Relaxed point defects in MgCd2Te3 (Cc)

Each is one defect in a periodic cell, named by the atoms that it adds and removes. Nearby atoms may have rearranged, and its site needn't be the most stable one. Unless it was free, the lattice is the bulk crystal's, which may come from another functional.

One interstitial Hg atom (Cd32HgMg16Te48, charge +2), relaxed in r2SCAN+rVV10:
97
Lattice="-15.8919 0 -0.0008 -7.946 13.7657 -0.0004 5.3015 0 -14.9964" pbc="T T T"
Mg -10.583 1.149 -14.992
Mg -2.631 1.119 -14.97
Cd 1.346 3.428 -14.961
Cd -6.636 3.455 -14.972
Cd -10.573 5.745 -14.979
Mg -6.635 8.036 -14.986
Mg -14.545 8.054 -14.973
Cd -10.587 10.345 -14.974
Cd -2.62 10.37 -14.96
Cd -14.546 12.618 -14.971
Cd -6.603 12.63 -14.978
Cd -2.631 5.738 -14.688
Te -7.965 1.15 -14.068
Te -0.02 1.153 -14.053
Te -11.88 3.419 -14.069
Te -3.964 3.382 -14.052
Te -11.927 8.039 -14.064
Te -4.008 8.074 -14.066
Te -7.919 10.308 -14.068
Te -7.918 5.777 -14.032
Te 0.07 5.774 -14.022
Te -15.859 10.302 -14.048
Te -11.896 12.651 -14.013
Te -3.948 12.668 -14.031
Cd -7.925 1.133 -11.256
Cd -11.907 3.406 -11.261
Mg -7.944 5.763 -11.27
Cd -11.895 8.074 -11.253
Cd -7.964 10.346 -11.259
Mg -3.954 12.65 -11.267
Cd 0.016 1.159 -11.236
Cd -3.941 3.424 -11.216
Mg 0.015 5.751 -11.236
Cd -3.924 8.043 -11.232
Cd -15.881 10.324 -11.233
Mg -11.912 12.63 -11.244
Te -9.231 3.481 -10.357
Te -13.231 5.741 -10.359
Te -5.316 5.741 -10.358
Te -5.279 10.361 -10.364
Te -5.276 1.127 -10.28
Te 2.673 1.117 -10.279
Te -1.281 3.489 -10.301
Te -9.238 8.011 -10.3
Te -1.283 8.002 -10.268
Te -13.218 10.37 -10.312
Te -17.237 12.62 -10.317
Te -9.295 12.636 -10.316
Cd -9.343 3.35 -7.584
Cd -13.536 5.745 -7.599
Cd -5.154 5.761 -7.576
Mg -9.302 8.119 -7.561
Cd -5.152 10.596 -7.599
Mg -13.24 1.149 -7.521
Mg -5.24 1.059 -7.532
Cd -1.313 3.447 -7.49
Mg -17.201 8.04 -7.503
Cd -13.224 10.365 -7.51
Cd -17.18 12.62 -7.51
Cd -9.278 12.642 -7.509
Te -6.59 3.407 -6.56
Te -10.655 5.779 -6.566
Te -6.589 8.121 -6.594
Te -10.634 1.117 -6.541
Te -2.671 1.171 -6.542
Te -14.545 3.392 -6.526
Te -2.581 5.778 -6.502
Te -14.589 8.087 -6.532
Te -18.491 10.298 -6.536
Te -10.576 10.329 -6.544
Te -14.545 12.66 -6.51
Te -6.629 12.686 -6.506
Hg -7.955 5.805 -5.607
Cd -10.605 1.132 -3.716
Cd -2.63 1.141 -3.717
Cd -14.572 3.439 -3.693
Mg -10.679 5.747 -3.69
Mg -2.628 5.747 -3.729
Cd -14.563 8.036 -3.698
Cd -18.527 10.336 -3.71
Cd -10.616 10.343 -3.726
Mg -14.56 12.611 -3.734
Mg -6.613 12.644 -3.726
Cd -6.564 3.326 -3.628
Cd -6.551 8.151 -3.641
Te -7.954 1.079 -2.756
Te 0.021 1.121 -2.769
Te -11.9 3.458 -2.801
Te -3.914 3.483 -2.791
Te -15.911 5.739 -2.805
Te -11.902 8.023 -2.766
Te -3.915 7.999 -2.757
Te -15.868 10.36 -2.8
Te -7.954 10.397 -2.793
Te -19.897 12.611 -2.799
Te -11.952 12.634 -2.802
Te -7.969 5.736 -2.735

One interstitial Hg atom (Cd32HgMg16Te48), relaxed in r2SCAN+rVV10:
97
Lattice="-15.8919 0 -0.0008 -7.946 13.7657 -0.0004 5.3015 0 -14.9964" pbc="T T T"
Mg -10.57 1.15 -14.964
Mg -2.666 1.151 -14.963
Cd -6.612 3.464 -14.986
Cd 1.329 3.467 -14.951
Cd -10.583 5.74 -14.996
Cd -2.644 5.752 -14.963
Cd -2.641 10.343 -14.988
Cd -14.548 12.617 -14.988
Cd -6.603 12.606 -14.929
Te -7.949 1.156 -14.057
Te -0.032 1.156 -14.063
Te -11.888 3.418 -14.066
Te -11.942 8.039 -14.088
Te -4.007 8.054 -14.066
Te -15.865 10.296 -14.07
Te -7.934 10.286 -14.054
Te -3.951 3.431 -14.05
Te -7.924 5.777 -14.035
Te 0.018 5.788 -14.026
Te -11.894 12.645 -14.021
Te -3.933 12.661 -14.018
Mg -7.949 5.746 -11.26
Mg -0.003 5.758 -11.256
Cd -11.904 8.025 -11.263
Mg -11.921 12.624 -11.251
Mg -3.992 12.629 -11.252
Cd -7.928 1.152 -11.232
Cd -0.004 1.154 -11.235
Cd -11.93 3.435 -11.245
Cd -3.975 3.437 -11.231
Cd -3.966 8.042 -11.243
Cd -15.891 10.315 -11.245
Cd -7.952 10.308 -11.238
Te -13.214 10.341 -10.352
Te -17.264 12.619 -10.361
Te -5.267 1.119 -10.273
Te 2.657 1.123 -10.282
Te -9.26 3.475 -10.344
Te -1.301 3.491 -10.334
Te -13.277 5.737 -10.327
Te -5.327 5.745 -10.34
Te -9.254 7.994 -10.282
Te -1.309 8.007 -10.282
Te -5.284 10.359 -10.316
Te -9.301 12.61 -10.331
Mg -13.264 1.147 -7.51
Mg -5.313 1.123 -7.496
Cd -9.337 3.474 -7.527
Cd -1.289 3.497 -7.519
Cd -13.243 5.743 -7.502
Cd -5.29 5.781 -7.521
Mg -17.226 8.027 -7.509
Mg -9.279 8.033 -7.509
Cd -13.239 10.274 -7.538
Cd -5.309 10.33 -7.496
Cd -17.293 12.593 -7.542
Cd -9.233 12.591 -7.512
Te -10.645 1.153 -6.582
Te -2.565 1.163 -6.612
Te -14.534 3.424 -6.566
Te -6.665 3.504 -6.631
Te -14.613 8.016 -6.57
Te -6.668 8.046 -6.568
Te -18.549 10.275 -6.565
Te -10.586 10.299 -6.568
Te -14.629 12.535 -6.641
Te -10.595 5.792 -6.533
Te -2.64 5.773 -6.533
Te -6.589 12.648 -6.53
Hg -5.269 1.148 -4.687
Cd -10.647 1.157 -3.751
Mg -10.615 5.764 -3.763
Mg -2.639 5.767 -3.755
Cd -6.595 8.06 -3.75
Mg -14.566 12.644 -3.794
Mg -6.596 12.61 -3.761
Cd -2.494 1.135 -3.681
Cd -14.547 3.477 -3.749
Cd -6.711 3.526 -3.724
Cd -14.567 8.047 -3.749
Cd -18.524 10.313 -3.746
Cd -10.565 10.277 -3.742
Te -11.893 3.501 -2.812
Te -3.928 3.526 -2.772
Te -15.922 5.75 -2.823
Te -8.008 5.807 -2.794
Te -11.916 7.999 -2.781
Te -3.946 8.01 -2.784
Te -15.857 10.375 -2.828
Te -7.907 10.366 -2.814
Te -19.887 12.598 -2.819
Te -8.033 1.138 -2.724
Te 0.127 1.13 -2.744
Te -11.883 12.545 -2.746
Mg -19.864 8.03 -0.012
Mg -11.925 8.034 -0.006
Cd -15.891 10.342 -0.008

One interstitial Hg atom (Cd32HgMg16Te48, charge +1, atomic moments summing to 0.6 μB), relaxed in r2SCAN+rVV10:
97
Lattice="-15.8919 0 -0.0008 -7.946 13.7657 -0.0004 5.3015 0 -14.9964" pbc="T T T"
Mg -10.574 1.148 -14.953
Mg -2.642 1.147 -14.964
Cd -6.612 3.467 -14.98
Cd -10.575 5.737 -14.978
Mg -14.562 8.031 -14.99
Mg -6.619 8.029 -14.987
Cd -10.588 10.317 -14.96
Cd -2.634 10.342 -14.973
Cd -14.549 12.611 -14.981
Cd 1.334 3.462 -14.924
Cd -2.637 5.763 -14.941
Cd -6.605 12.618 -14.924
Te -7.951 1.155 -14.07
Te -0.023 1.156 -14.057
Te -11.883 3.416 -14.055
Te -3.939 3.428 -14.077
Te -11.947 8.024 -14.055
Te -15.863 10.299 -14.062
Te -7.922 10.294 -14.052
Te -7.919 5.773 -14.027
Te 0.024 5.78 -14.017
Te -4.004 8.056 -14.05
Te -11.885 12.644 -14.043
Te -3.937 12.657 -14.019
Cd -7.952 1.153 -11.251
Cd -3.953 3.458 -11.257
Mg -7.943 5.752 -11.254
Mg -11.9 12.609 -11.272
Cd 0.015 1.154 -11.231
Cd -11.921 3.435 -11.228
Mg 0.005 5.751 -11.24
Cd -11.904 8.026 -11.233
Cd -3.959 8.043 -11.226
Cd -15.887 10.311 -11.242
Cd -7.938 10.315 -11.227
Mg -3.976 12.628 -11.241
Te -5.265 1.119 -10.35
Te 2.671 1.12 -10.28
Te -9.242 3.478 -10.327
Te -1.298 3.476 -10.319
Te -13.27 5.734 -10.317
Te -5.323 5.734 -10.327
Te -9.246 8.003 -10.282
Te -1.301 8.003 -10.28
Te -13.217 10.359 -10.331
Te -5.273 10.361 -10.312
Te -17.24 12.616 -10.332
Te -9.294 12.622 -10.322
Mg -5.293 1.142 -7.627
Mg -13.246 1.147 -7.512
Cd -9.32 3.463 -7.516
Cd -1.293 3.501 -7.508
Cd -13.235 5.738 -7.5
Cd -5.265 5.783 -7.513
Mg -17.215 8.029 -7.51
Mg -9.267 8.031 -7.513
Cd -13.217 10.287 -7.52
Cd -5.295 10.341 -7.498
Cd -17.262 12.611 -7.517
Cd -9.231 12.582 -7.509
Te -10.629 1.154 -6.576
Te -2.623 1.157 -6.586
Te -14.535 3.414 -6.565
Te -6.62 3.452 -6.597
Te -14.601 8.029 -6.567
Te -6.653 8.046 -6.569
Te -18.524 10.287 -6.563
Te -10.57 10.296 -6.566
Te -14.569 12.612 -6.57
Te -10.576 5.784 -6.534
Te -2.625 5.778 -6.527
Te -6.591 12.66 -6.53
Hg -5.265 1.15 -4.695
Cd -10.634 1.155 -3.761
Cd -14.527 3.47 -3.753
Mg -10.622 5.771 -3.766
Mg -2.631 5.773 -3.76
Cd -14.559 8.008 -3.75
Cd -6.599 8.079 -3.754
Cd -10.565 10.283 -3.754
Mg -6.583 12.608 -3.764
Cd -2.457 1.161 -3.659
Cd -6.702 3.574 -3.681
Cd -18.553 10.298 -3.748
Mg -14.614 12.535 -3.717
Te -7.966 1.123 -2.762
Te -11.872 3.495 -2.808
Te -3.931 3.504 -2.774
Te -15.919 5.721 -2.809
Te -8.013 5.822 -2.785
Te -11.914 8.015 -2.771
Te -3.962 7.993 -2.77
Te -15.892 10.307 -2.794
Te -7.918 10.381 -2.803
Te -19.872 12.604 -2.813
Te -11.915 12.595 -2.78
Te 0.133 1.124 -2.739
